Relaxed structures from a DFT study of an ordered monolayer of the alcohol C18H38O (R-OH → RO* + H*, R = octadecyl, H* on a surface anion) on bare anatase TiO2(101)

They can include metastable forms, forms that only their symmetry keeps from distorting, and reference structures, such as a clean host or a free molecule. Many lattices were held, and may come from another functional. Learned potentials proposed many of the starting structures, and made any amorphous part.

A slab (36 C, 76 H, 34 O and 16 Ti atoms), relaxed in rev-vdW-DF2 with the first 12 atoms held:
162
Lattice="1.8875 5.1237 0 -7.5501 0 0 0 0 54" pbc="T T F"
O -3.777 1.525 1
O -0.002 1.525 1
O -5.664 3.627 1.66
O -1.889 3.627 1.66
Ti -3.776 3.12 1.878
Ti -0.001 3.12 1.878
Ti -3.777 0.345 2.408
Ti -0.002 0.345 2.408
O -3.777 5.083 2.402
O -0.002 5.083 2.402
O -3.776 2.171 3.378
O -0.001 2.171 3.378
O -5.658 5.038 4.477
O -1.889 5.035 4.485
Ti -3.77 1.641 5.331
Ti -0.004 1.667 5.316
O -5.661 2.074 5.393
O -1.887 2.071 5.399
O -3.772 3.568 5.998
O 0.001 3.57 5.97
Ti -5.656 3.932 6.055
Ti -1.888 3.939 6.097
O -3.775 0.632 6.894
O -0.003 0.64 6.885
O -5.686 3.557 8.029
O -1.853 3.555 8.058
Ti -0.018 0.272 8.791
Ti -3.765 0.206 8.853
O -5.666 0.635 8.92
O -1.885 0.634 8.955
O -3.769 2.128 9.485
O 0.002 2.1 9.606
Ti -5.64 2.48 9.603
Ti -1.897 2.502 9.726
O -5.66 4.314 10.385
O -1.92 4.33 10.447
O -5.506 2.147 11.598
O -2.004 2.136 11.633
Ti -5.739 4.089 12.254
O -0.041 4.363 12.418
Ti -1.904 3.892 12.466
O -3.779 4.397 12.522
O -0.014 0.784 12.898
Ti -5.627 1.115 13.129
O -3.791 0.689 13.424
Ti -1.891 1.134 13.38
O -5.813 2.957 13.937
O -1.85 2.866 14.011
H 1.057 3.267 14.572
O -1.358 0.316 15.066
H -7.238 0.491 15.161
O -6.223 0.577 15.167
H -4.283 3.658 15.59
H -2.73 4.508 15.645
C -3.789 4.587 15.925
H -2.98 0.791 16.289
C -1.941 0.411 16.358
H -0.764 3.505 16.597
H 0.972 3.716 16.867
H -1.368 1.153 16.954
C -0.016 4.176 17.06
C -3.97 4.799 17.421
H -6.869 0.078 17.615
H -5.146 0.441 17.785
H -4.534 2.755 17.815
H -2.801 3.052 17.954
C -3.79 3.488 18.187
C -0.223 4.278 18.572
H -1.211 4.724 18.794
H -0.871 2.241 18.928
H 0.877 2.47 19.023
H 0.525 4.982 18.989
C -0.091 2.936 19.294
C -3.939 3.637 19.7
H -4.913 4.112 19.93
H -4.625 1.622 20.074
H -3.167 4.333 20.082
H -2.873 1.818 20.184
C -3.833 2.305 20.441
C -0.19 3.054 20.815
H -1.149 3.534 21.086
H -0.868 1.032 21.181
H 0.603 3.737 21.18
H -6.664 1.229 21.266
C -0.072 1.713 21.54
C -3.943 2.437 21.959
H -4.902 2.926 22.219
H -4.639 0.423 22.328
H -3.149 3.117 22.326
H -2.884 0.607 22.419
C -3.839 1.099 22.689
C -0.163 1.838 23.061
H -1.117 2.33 23.332
H 0.637 2.514 23.421
H 1.028 4.947 23.435
H -6.654 0.006 23.523
C -0.057 0.5 23.793
C -3.932 1.226 24.208
H -4.885 1.72 24.478
H -3.13 1.902 24.568
H -2.744 4.337 24.581
H -0.988 4.517 24.668
C -1.941 5.012 24.939
C -0.149 0.632 25.313
H -1.101 1.129 25.581
H -6.896 1.306 25.67
H 1.035 3.745 25.694
H -4.76 3.922 25.783
C -5.712 4.42 26.05
C -3.919 0.021 26.458
H -4.871 0.519 26.726
H -3.116 0.696 26.814
H -2.736 3.136 26.842
H -0.98 3.312 26.93
C -1.932 3.811 27.196
C -5.804 4.558 27.569
H 0.795 5.059 27.835
H -6.887 0.108 27.925
H -6.515 2.551 27.961
H -4.758 2.722 28.047
C -5.709 3.225 28.312
C -2.024 3.954 28.715
H -2.973 4.46 28.979
H -2.746 1.954 29.112
H -1.217 4.626 29.068
H -0.988 2.115 29.197
C -1.935 2.624 29.461
C -5.8 3.372 29.831
H 0.803 3.881 30.094
H -6.529 1.375 30.239
H -4.991 4.042 30.183
H -4.77 1.53 30.319
C -5.715 2.043 30.583
C -2.023 2.775 30.98
H -2.966 3.293 31.243
H -1.208 3.439 31.329
H -2.768 0.784 31.384
H -1.008 0.926 31.464
C -1.949 1.446 31.731
C -5.8 2.204 32.101
H 0.812 2.732 32.359
H -4.979 2.865 32.444
H -6.568 0.229 32.536
H -4.807 0.346 32.602
C -5.738 0.883 32.867
C -2.031 1.597 33.25
H -2.966 2.125 33.516
H -1.206 2.249 33.598
H -0.921 4.747 33.659
H 0.84 4.852 33.704
C -1.97 0.263 33.996
C -5.806 1.06 34.385
H -6.724 1.621 34.643
H -4.964 1.697 34.713
H -4.749 4.224 34.869
H -2.972 4.292 34.925
C -3.891 4.859 35.147
C -2.018 0.417 35.515
H -2.941 0.928 35.835
H -1.166 1.014 35.88
H -0.096 4.564 36.024
H -3.933 5.016 36.237

A slab (36 C, 76 H, 34 O and 16 Ti atoms), relaxed in rev-vdW-DF2 with the first 12 atoms held:
162
Lattice="1.8875 5.1237 0 -7.5501 0 0 0 0 54" pbc="T T F"
O -3.777 1.525 1
O -0.002 1.525 1
O -5.664 3.627 1.66
O -1.889 3.627 1.66
Ti -3.776 3.12 1.878
Ti -0.001 3.12 1.878
Ti -3.777 0.345 2.408
Ti -0.002 0.345 2.408
O -3.777 5.083 2.402
O -0.002 5.083 2.402
O -3.776 2.171 3.378
O -0.001 2.171 3.378
O -5.656 5.037 4.48
O -1.892 5.033 4.483
Ti -3.772 1.648 5.319
Ti 0.003 1.655 5.329
O -5.657 2.069 5.4
O -1.887 2.071 5.394
O -3.771 3.566 6
O 0.003 3.567 5.968
Ti -5.659 3.938 6.066
Ti -1.884 3.928 6.085
O -3.755 0.629 6.888
O -0.009 0.639 6.893
O -5.692 3.555 8.028
O -1.852 3.553 8.061
Ti -3.766 0.229 8.805
Ti 0.005 0.234 8.837
O -5.657 0.625 8.907
O -1.879 0.626 8.976
O -3.764 2.126 9.466
O 0.003 2.095 9.608
Ti -5.651 2.488 9.623
Ti -1.895 2.476 9.71
O -5.622 4.29 10.404
O -1.901 4.346 10.44
O -5.516 2.091 11.556
O -2.021 2.176 11.651
Ti -1.899 3.977 12.324
Ti -5.625 3.969 12.364
O -0.005 4.403 12.401
O -3.738 4.314 12.58
O 0.025 0.753 12.905
Ti -5.652 1.204 13.189
Ti -1.864 1.009 13.312
O -3.766 0.706 13.37
O -5.794 2.898 13.893
O -1.603 2.914 14.022
H -0.723 3.087 14.423
O -1.47 0.392 15.064
H -7.259 0.459 15.181
O -6.252 0.515 15.203
H -2.825 4.353 15.643
H -4.438 3.607 15.655
C -3.868 4.504 15.956
H -3.076 0.83 16.308
C -2.028 0.472 16.364
H -0.834 3.562 16.663
H 0.912 3.775 16.829
H -1.458 1.225 16.95
C -0.061 4.239 17.075
C -3.987 4.76 17.451
H -6.871 0.064 17.666
H -5.137 0.4 17.764
H -4.555 2.732 17.912
H -2.818 3.027 18.026
C -3.805 3.473 18.253
C -0.215 4.354 18.594
H -1.19 4.815 18.842
H -0.865 2.322 18.973
H 0.554 5.053 18.981
H 0.884 2.546 19.058
C -0.081 3.018 19.328
C -3.939 3.669 19.761
H -4.91 4.152 19.986
H -3.162 4.374 20.115
H -4.619 1.663 20.183
H -2.867 1.867 20.29
C -3.829 2.358 20.534
C -0.177 3.152 20.85
H -1.134 3.641 21.115
H -0.863 1.137 21.243
H 0.618 3.837 21.206
H -6.659 1.33 21.336
C -0.066 1.821 21.597
C -3.941 2.523 22.048
H -4.9 3.018 22.296
H -4.639 0.515 22.442
H -3.146 3.208 22.403
H -2.885 0.701 22.543
C -3.842 1.197 22.799
C -0.167 1.967 23.117
H -1.121 2.465 23.375
H 0.632 2.648 23.473
H 1.022 5.081 23.511
H -6.662 0.142 23.615
C -0.068 0.639 23.869
C -3.947 1.346 24.315
H -4.902 1.843 24.571
H -3.148 2.024 24.673
H -2.764 4.462 24.7
H -1.009 4.64 24.798
C -3.851 0.015 25.058
C -0.176 0.785 25.388
H -1.13 1.285 25.642
H -6.926 1.463 25.748
H 1.002 3.903 25.78
H -4.793 4.078 25.882
C -5.747 4.579 26.138
C -3.951 0.16 26.575
H -4.903 0.664 26.834
H -3.147 0.832 26.933
H -2.783 3.281 26.962
H -1.026 3.446 27.058
C -1.977 3.952 27.318
C 1.699 4.724 27.657
H -1.141 0.103 27.914
H -6.936 0.273 28.016
H 0.981 2.719 28.046
H -4.813 2.887 28.145
C -5.764 3.392 28.404
C -2.075 4.101 28.835
H -3.025 4.61 29.093
H -2.801 2.102 29.231
H -1.269 4.772 29.19
H -1.044 2.263 29.329
C -1.993 2.773 29.585
C -5.865 3.536 29.922
H 0.737 4.045 30.181
H -6.594 1.537 30.319
H -5.057 4.206 30.28
H -4.837 1.694 30.412
C -5.784 2.205 30.671
C -2.093 2.929 31.102
H -3.039 3.446 31.356
H -2.837 0.939 31.509
H -1.282 3.596 31.455
H -1.079 1.083 31.596
C -2.021 1.602 31.857
C -5.879 2.36 32.19
H 0.729 2.882 32.446
H -5.063 3.021 32.54
H -6.642 0.379 32.612
H -4.881 0.502 32.684
C -5.815 1.034 32.949
C -2.11 1.76 33.375
H -3.046 2.291 33.634
H -1.287 2.413 33.724
H -1.008 4.915 33.795
H 0.753 5.014 33.838
C -2.055 0.43 34.127
C -5.889 1.202 34.468
H -6.809 1.759 34.726
H -5.049 1.837 34.803
H -4.83 4.361 34.937
H -3.054 4.432 35.001
C -3.975 4.997 35.223
C -2.101 0.594 35.645
H -3.021 1.112 35.962
H -1.245 1.188 36.006
H -0.184 4.744 36.161
H -5.909 0.022 36.313

A slab (36 C, 76 H, 34 O and 16 Ti atoms), relaxed in rev-vdW-DF2 with the first 12 atoms held:
162
Lattice="1.8875 5.1237 0 -7.5501 0 0 0 0 54" pbc="T T F"
O -3.777 1.525 1
O -0.002 1.525 1
O -5.664 3.627 1.66
O -1.889 3.627 1.66
Ti -3.776 3.12 1.878
Ti -0.001 3.12 1.878
Ti -3.777 0.345 2.408
Ti -0.002 0.345 2.408
O -3.777 5.083 2.402
O -0.002 5.083 2.402
O -3.776 2.171 3.378
O -0.001 2.171 3.378
O -5.661 5.035 4.482
O -1.884 5.033 4.48
Ti 0.001 1.648 5.312
Ti -3.768 1.653 5.337
O -5.661 2.072 5.391
O -1.883 2.066 5.401
O -3.77 3.563 5.984
O 0.002 3.569 5.984
Ti -5.661 3.919 6.087
Ti -1.883 3.944 6.065
O -3.786 0.629 6.893
O 0.02 0.635 6.888
O -5.658 3.547 8.045
O -1.881 3.552 8.043
Ti -0.001 0.23 8.785
Ti -3.761 0.221 8.863
O -1.879 0.63 8.912
O -5.659 0.612 8.965
O -3.77 2.106 9.534
O 0.006 2.1 9.553
Ti -1.876 2.504 9.634
Ti -5.657 2.449 9.698
O -5.69 4.323 10.407
O -1.849 4.299 10.439
O -1.925 2.086 11.58
O -5.624 2.153 11.635
Ti -5.666 3.976 12.257
O -3.774 4.347 12.445
Ti -1.874 3.912 12.456
O 0.007 4.27 12.525
O -0.004 0.735 13.045
O -3.768 0.652 13.222
Ti -1.912 1.144 13.173
Ti -5.705 0.999 13.343
O -1.937 2.798 13.974
O -5.615 2.967 14.072
H -4.787 3.177 14.554
O -5.749 0.322 15.049
H 0.731 4.383 14.955
O -1.634 0.106 15.158
H -2.035 4.962 15.859
H -3.368 2.947 16.174
C -3.088 5.091 16.17
H -0.039 0.839 16.3
C -1.126 0.674 16.395
H -1.616 1.656 16.488
C -3.634 3.811 16.812
H -4.736 3.88 16.82
H -5.024 0.795 16.909
H 0.742 3.85 17.312
H -0.702 4.816 17.597
C 0.397 4.877 17.551
C -3.153 3.598 18.248
H -2.075 3.357 18.264
H -3.678 1.518 18.588
H -5.009 2.653 18.833
H -3.259 4.553 18.801
C -0.962 0.15 18.934
H -7.408 0.076 18.967
C -3.923 2.514 19.003
H -1.209 1.207 19.148
H 0.507 3.312 19.739
H -0.807 4.469 19.916
C 0.291 4.369 19.997
C -3.652 2.528 20.506
H -2.581 2.325 20.698
H -4.3 0.507 20.941
H -3.838 3.55 20.893
H -5.58 1.72 21.059
C -4.511 1.537 21.288
C 0.681 4.605 21.458
H -5.785 4.432 21.603
H -1.391 0.538 21.732
H 0.049 2.632 22.072
H -1.207 3.865 22.192
C -0.129 3.683 22.376
C -4.298 1.618 22.798
H -3.236 1.407 23.034
H -4.481 2.657 23.136
H -3.128 4.75 23.248
H -6.255 0.883 23.354
C -5.194 0.666 23.588
C 0.138 3.814 23.875
H 1.201 3.595 24.091
H -0.029 4.862 24.195
H -0.596 1.838 24.357
H -1.819 3.107 24.465
C -0.759 2.881 24.694
C -4.981 0.748 25.098
H -3.924 0.516 25.334
H -5.144 1.791 25.435
H -3.849 3.895 25.543
H -6.952 0.05 25.651
C -4.008 4.937 25.886
C -0.547 2.956 26.206
H 0.506 2.715 26.446
H -0.707 3.997 26.55
H -1.313 0.978 26.638
H -2.527 2.258 26.738
C -1.474 2.019 26.984
C -3.798 5.009 27.397
H -2.744 4.768 27.634
H -5.841 0.928 27.738
H -4.567 3.036 27.837
H -5.776 4.321 27.939
C -4.723 4.079 28.179
C -1.282 2.08 28.499
H -0.23 1.838 28.747
H -1.441 3.121 28.847
H -2.053 0.103 28.926
H -3.265 1.386 29.026
C -2.213 1.144 29.271
C -4.519 4.15 29.691
H -3.466 3.908 29.933
H -6.562 0.07 30.031
H -5.29 2.178 30.134
H 1.05 3.463 30.229
C -5.447 3.221 30.473
C -2.016 1.21 30.786
H -0.963 0.971 31.029
H -2.176 2.251 31.13
H -0.888 4.356 31.234
H -3.994 0.51 31.325
C -2.94 0.275 31.569
C -5.244 3.298 31.985
H -4.189 3.065 32.226
H -5.407 4.341 32.322
H -5.997 1.321 32.437
H 0.332 2.595 32.531
C -6.162 2.364 32.772
C -2.737 0.36 33.082
H -1.679 0.136 33.322
H -2.906 1.403 33.414
H -1.571 3.501 33.57
H -2.814 4.755 33.627
C -1.757 4.548 33.882
C -5.955 2.446 34.285
H -4.896 2.232 34.517
H -6.135 3.486 34.618
H -6.676 0.447 34.768
H -0.372 1.709 34.872
C -6.859 1.493 35.065
C -1.568 4.665 35.396
H -0.507 4.477 35.646
H -3.66 0.582 35.707
H -2.254 2.661 35.925
H -3.527 3.901 35.985
H -6.692 1.567 36.151
C -2.46 3.711 36.19
H -2.303 3.817 37.274

A slab (36 C, 76 H, 50 O and 24 Ti atoms), relaxed in rev-vdW-DF2 with the first 18 atoms held:
186
Lattice="-9.4376 5.1237 0 -1.8875 -5.1237 0 0 0 54" pbc="T T F"
O -1.889 -3.598 1
O -7.552 1.525 1
O -3.777 1.525 1
O -7.552 -1.496 1.66
O -3.777 -1.496 1.66
O -9.44 3.627 1.66
Ti -5.664 -2.004 1.878
Ti -1.889 -2.004 1.878
Ti -7.551 3.12 1.878
Ti -1.89 -4.779 2.408
O -9.439 -0.04 2.402
O -5.664 -0.04 2.402
O -1.889 -0.04 2.402
Ti -7.552 0.345 2.408
Ti -3.777 0.345 2.408
O -5.664 -2.953 3.378
O -1.889 -2.953 3.378
O -7.552 2.171 3.378
O -7.549 -0.093 4.477
O -3.778 -0.092 4.477
O -9.435 5.035 4.467
Ti -1.887 -3.461 5.335
Ti -7.547 1.647 5.336
Ti -3.777 1.65 5.333
O -3.777 -3.058 5.393
O -9.435 2.067 5.39
O -5.661 2.063 5.396
O -5.663 -1.562 5.977
O -1.887 -1.56 5.973
O -7.547 3.564 5.978
Ti -9.433 3.947 6.028
Ti -7.549 -1.183 6.058
Ti -3.778 -1.187 6.055
O -1.889 -4.502 6.881
O -7.543 0.614 6.89
O -3.772 0.616 6.893
O -7.538 -1.601 8.038
O -3.779 -1.606 8.029
O -9.436 3.536 8
Ti -1.879 -4.914 8.849
Ti -3.776 0.19 8.843
Ti -7.539 0.183 8.858
O -9.427 0.592 8.907
O -5.657 0.586 8.932
O -1.886 0.579 8.937
O -5.66 -3.058 9.545
O -1.883 -3.042 9.504
O -7.542 2.081 9.508
Ti -9.422 2.486 9.544
Ti -3.775 -2.665 9.616
Ti -5.659 2.471 9.631
O -7.542 -0.868 10.439
O -3.789 -0.878 10.421
O -9.408 4.256 10.408
O -9.439 2.025 11.496
O -3.747 -3.101 11.581
O -5.69 2.016 11.584
Ti -3.761 -1.238 12.394
O -1.877 -0.842 12.408
Ti -9.448 3.878 12.434
Ti -7.54 -1.265 12.457
O -9.435 -0.881 12.478
O -5.654 -0.866 12.485
Ti -9.431 1.092 13.012
Ti -3.766 -4.016 13.195
O -3.763 0.609 13.191
Ti -5.654 1.087 13.185
O -1.866 -4.549 13.269
O -7.57 0.596 13.252
O -9.47 2.705 13.901
O -3.716 -2.333 13.969
O -5.608 2.754 13.965
H -2.424 -0.939 14.908
H -5.545 -0.886 15.035
O -2.013 -0.064 15.111
O -5.657 0.071 15.234
H -9.466 4.559 15.553
H -7.695 -0.004 15.719
H -2.425 -3.229 15.929
H -6.815 2.354 15.906
C -0.931 -0.204 16.073
C -6.731 0.229 16.209
C -2.615 -3.974 16.723
C -6.712 1.648 16.747
H -1.233 -0.961 16.817
H -6.565 -0.507 17.017
H -2.848 1.455 16.978
H -5.721 1.839 17.203
H -1.7 -4.017 17.341
H -3.766 -1.414 17.279
H -8.805 1.76 17.294
C -3.813 -3.56 17.577
H -7.828 4.056 17.556
C -7.818 1.902 17.776
C -3.728 -2.136 18.118
H -2.021 0.856 18.425
C -7.748 3.312 18.373
H -5.825 -2.024 18.639
H -2.748 -1.981 18.614
H -7.76 1.157 18.594
H -4.908 0.315 18.827
H -6.748 3.466 18.824
H -9.826 3.464 18.971
C -4.843 -1.832 19.116
H -10.642 0.625 19.255
C -8.823 3.589 19.427
C -4.812 -0.407 19.662
H -4.779 -2.547 19.96
H -3.819 -0.21 20.114
C -10.612 -0.141 20.053
H -8.761 2.824 20.226
H -6.893 -0.344 20.255
H -5.99 2.003 20.433
H -9.623 -0.025 20.538
H -1.378 -0.019 20.601
C -5.898 -0.143 20.701
H -2.308 -2.821 20.767
C -0.389 0.159 21.071
C -5.87 1.277 21.261
H -5.793 -0.868 21.532
C -2.229 -3.534 21.611
H -4.869 1.479 21.693
H -0.324 -0.558 21.912
H -7.94 1.342 21.887
H -1.236 -3.346 22.068
H -6.991 3.677 22.069
H -4.314 -3.426 22.187
H -3.38 -1.086 22.309
C -6.938 1.53 22.322
C -3.321 -3.228 22.638
C -6.89 2.945 22.894
H -6.825 0.795 23.143
C -3.279 -1.79 23.159
H -5.89 3.127 23.334
H -3.233 -3.93 23.489
H -8.964 3.022 23.507
H -2.281 -1.589 23.597
H -9.906 0.236 23.661
H -5.355 -1.687 23.767
H -4.42 0.655 23.888
C -7.964 3.216 23.945
C -4.355 -1.488 24.202
C -9.808 -0.484 24.497
C -4.309 -0.054 24.731
H -7.857 2.493 24.778
H -8.811 -0.294 24.941
H -4.253 -2.194 25.05
H -0.561 -0.394 25.093
H -3.307 0.145 25.16
H -1.505 -3.181 25.255
H -6.381 0.054 25.355
C -10.889 -0.203 25.539
H -5.438 2.385 25.514
C -5.376 0.237 25.787
C -10.845 1.222 26.09
C -5.317 1.66 26.342
H -8.905 4.199 26.373
H -9.847 1.411 26.533
H -5.274 -0.486 26.62
H -3.484 -3.81 26.686
H -2.515 -1.475 26.847
H -4.308 1.848 26.759
H -7.376 1.745 27.001
C -2.488 -3.621 27.134
H -8.297 -1.041 27.144
C -6.367 1.936 27.418
C -2.445 -2.196 27.685
H -2.392 -4.342 27.968
C -6.312 3.358 27.975
H -4.533 -2.087 28.228
H -1.458 -2.015 28.155
H -6.243 1.211 28.246
H -7.201 -1.583 28.418
H -3.585 0.264 28.413
H -8.385 3.464 28.578
C -3.55 -1.899 28.7
H -9.318 0.689 28.755
C -7.388 3.647 29.023
C -3.5 -0.468 29.233
H -3.477 -2.615 29.539
C -9.21 -0.05 29.566
H -2.546 -0.272 29.75
H -4.315 -0.269 29.947
H -7.291 2.925 29.855
H -8.242 0.142 30.058
H -10.005 0.143 30.305

A slab (36 C, 76 H, 50 O and 24 Ti atoms), relaxed in rev-vdW-DF2 with the first 18 atoms held:
186
Lattice="-9.4376 5.1237 0 -1.8875 -5.1237 0 0 0 54" pbc="T T F"
O -1.889 -3.598 1
O -7.552 1.525 1
O -3.777 1.525 1
O -7.552 -1.496 1.66
O -3.777 -1.496 1.66
O -9.44 3.627 1.66
Ti -5.664 -2.004 1.878
Ti -1.889 -2.004 1.878
Ti -7.551 3.12 1.878
Ti -1.89 -4.779 2.408
O -9.439 -0.04 2.402
O -5.664 -0.04 2.402
O -1.889 -0.04 2.402
Ti -7.552 0.345 2.408
Ti -3.777 0.345 2.408
O -5.664 -2.953 3.378
O -1.889 -2.953 3.378
O -7.552 2.171 3.378
O -7.552 -0.094 4.477
O -3.777 -0.092 4.475
O -9.435 5.034 4.469
Ti -1.887 -3.464 5.337
Ti -7.55 1.648 5.339
Ti -3.779 1.65 5.33
O -3.777 -3.06 5.393
O -9.436 2.067 5.391
O -5.663 2.062 5.396
O -5.665 -1.561 5.973
O -1.887 -1.56 5.975
O -7.548 3.562 5.981
Ti -9.434 3.949 6.033
Ti -7.55 -1.181 6.054
Ti -3.778 -1.189 6.053
O -1.887 -4.504 6.883
O -7.549 0.611 6.893
O -3.777 0.618 6.89
O -7.537 -1.607 8.038
O -3.785 -1.604 8.02
O -9.433 3.534 8.01
Ti -3.779 0.198 8.836
Ti -1.879 -4.92 8.859
Ti -7.545 0.18 8.867
O -9.431 0.586 8.919
O -5.661 0.585 8.935
O -1.888 0.585 8.924
O -1.88 -3.042 9.498
O -7.547 2.077 9.51
O -5.663 -3.058 9.563
Ti -3.773 -2.665 9.605
Ti -9.426 2.489 9.559
Ti -5.665 2.475 9.623
O -7.557 -0.877 10.442
O -3.78 -0.873 10.406
O -9.425 4.253 10.42
O -9.429 2.02 11.521
O -3.697 -3.094 11.561
O -5.729 2.004 11.59
Ti -3.747 -1.218 12.371
O -5.675 -0.871 12.443
O -1.868 -0.841 12.445
Ti -7.543 -1.294 12.483
O -9.437 -0.869 12.473
Ti -9.444 3.874 12.47
Ti -9.425 1.082 13.035
O -3.767 0.631 13.118
Ti -3.772 -3.99 13.175
Ti -5.673 1.056 13.16
O -1.868 -4.54 13.316
O -7.567 0.549 13.343
O -3.832 -2.294 13.924
O -9.431 2.701 13.92
O -5.638 2.707 13.977
H -5.028 -1.074 14.869
O -5.276 -0.183 15.237
O -2.148 0.339 15.185
H -3.058 0.088 15.459
H -2.075 -4.835 15.686
H -7.304 -0.187 15.711
H -1.208 -2.02 15.826
H -6.386 -2.489 16.096
C -6.342 -0.35 16.224
C -1.143 0.084 16.193
C -1.179 -1.344 16.696
C -6.334 -1.719 16.887
H -8.476 3.635 16.937
H -3.148 -4.309 17.012
H -6.191 0.46 16.959
H -4.215 -1.963 17.271
H -2.098 -1.513 17.288
H -9.352 1.335 17.283
H -7.286 -1.805 17.447
C -9.386 3.482 17.551
C -5.166 -1.998 17.834
H -3.424 0.967 17.756
C -9.379 2.065 18.116
H -9.323 4.206 18.388
C -3.402 1.764 18.525
H -7.257 1.958 18.527
H -5.105 -1.2 18.601
H -10.331 1.88 18.654
H -8.219 -0.348 18.89
H -3.189 -3.506 19.046
H -4.382 1.702 19.039
C -8.213 1.81 19.067
H -2.33 -0.678 19.311
C -4.174 -3.648 19.534
C -8.239 0.417 19.69
H -8.226 2.57 19.873
C -2.35 0.067 20.13
H -6.126 0.304 20.146
H -9.204 0.274 20.216
H -4.212 -2.899 20.348
H -7.108 -1.988 20.494
H -3.324 -0.074 20.638
H -0.243 -0.072 20.608
C -7.094 0.167 20.668
H -1.223 -2.384 20.835
C -1.217 -0.235 21.112
C -7.141 -1.223 21.294
H -7.117 0.935 21.466
C -1.26 -1.659 21.671
H -8.118 -1.362 21.799
H -5.039 -1.327 21.797
H -1.248 0.49 21.948
H -4.13 1.489 22.07
H -2.236 -1.826 22.171
H -8.593 3.319 22.156
C -6.017 -1.484 22.294
H -9.583 1.01 22.395
C -9.569 3.161 22.657
C -4.177 2.234 22.888
H -6.064 -0.734 23.107
C -9.62 1.742 23.226
H -3.967 -3.005 23.405
H -5.159 2.079 23.378
H -9.601 3.891 23.49
H -3.068 -0.194 23.645
H -10.599 1.583 23.722
H -7.518 1.597 23.724
C -4.949 -3.168 23.893
H -8.514 -0.71 23.973
C -8.498 1.443 24.22
C -3.113 0.542 24.47
H -5.001 -2.429 24.716
C -8.556 0.029 24.798
H -4.095 0.384 24.96
H -1.015 0.413 24.981
H -8.534 2.179 25.047
H -2.006 -1.897 25.222
H -9.538 -0.125 25.288
H -6.458 -0.116 25.315
C -1.996 0.254 25.472
H -5.554 2.705 25.576
C -7.442 -0.264 25.803
C -2.049 -1.161 26.048
H -2.042 0.991 26.296
C -7.508 -1.673 26.392
H -3.029 -1.318 26.54
H -9.388 3.834 26.549
H -7.484 0.478 26.623
H -10.391 1.523 26.791
H -6.613 3.296 26.858
H -5.423 -1.796 26.957
C -0.928 -1.45 27.046
H -4.558 1.02 27.203
C -6.416 -1.95 27.425
C -10.412 2.258 27.62
H -0.97 -0.715 27.872
C -4.592 1.767 28.02
H -1.943 -3.021 28.137
H -8.304 2.111 28.071
H -6.485 -1.202 28.239
H -9.303 -0.211 28.356
H -4.381 -3.503 28.513
H -5.57 1.624 28.52
C -9.269 1.958 28.591
H -3.493 -0.696 28.812
C -3.468 1.477 29.016
C -9.325 0.541 29.161
H -9.287 2.695 29.416
C -3.539 0.068 29.605
H -10.254 0.382 29.734
H -5.388 -2.899 29.831
H -8.477 0.338 29.835
H -4.483 -0.083 30.154
H -2.711 -0.123 30.306
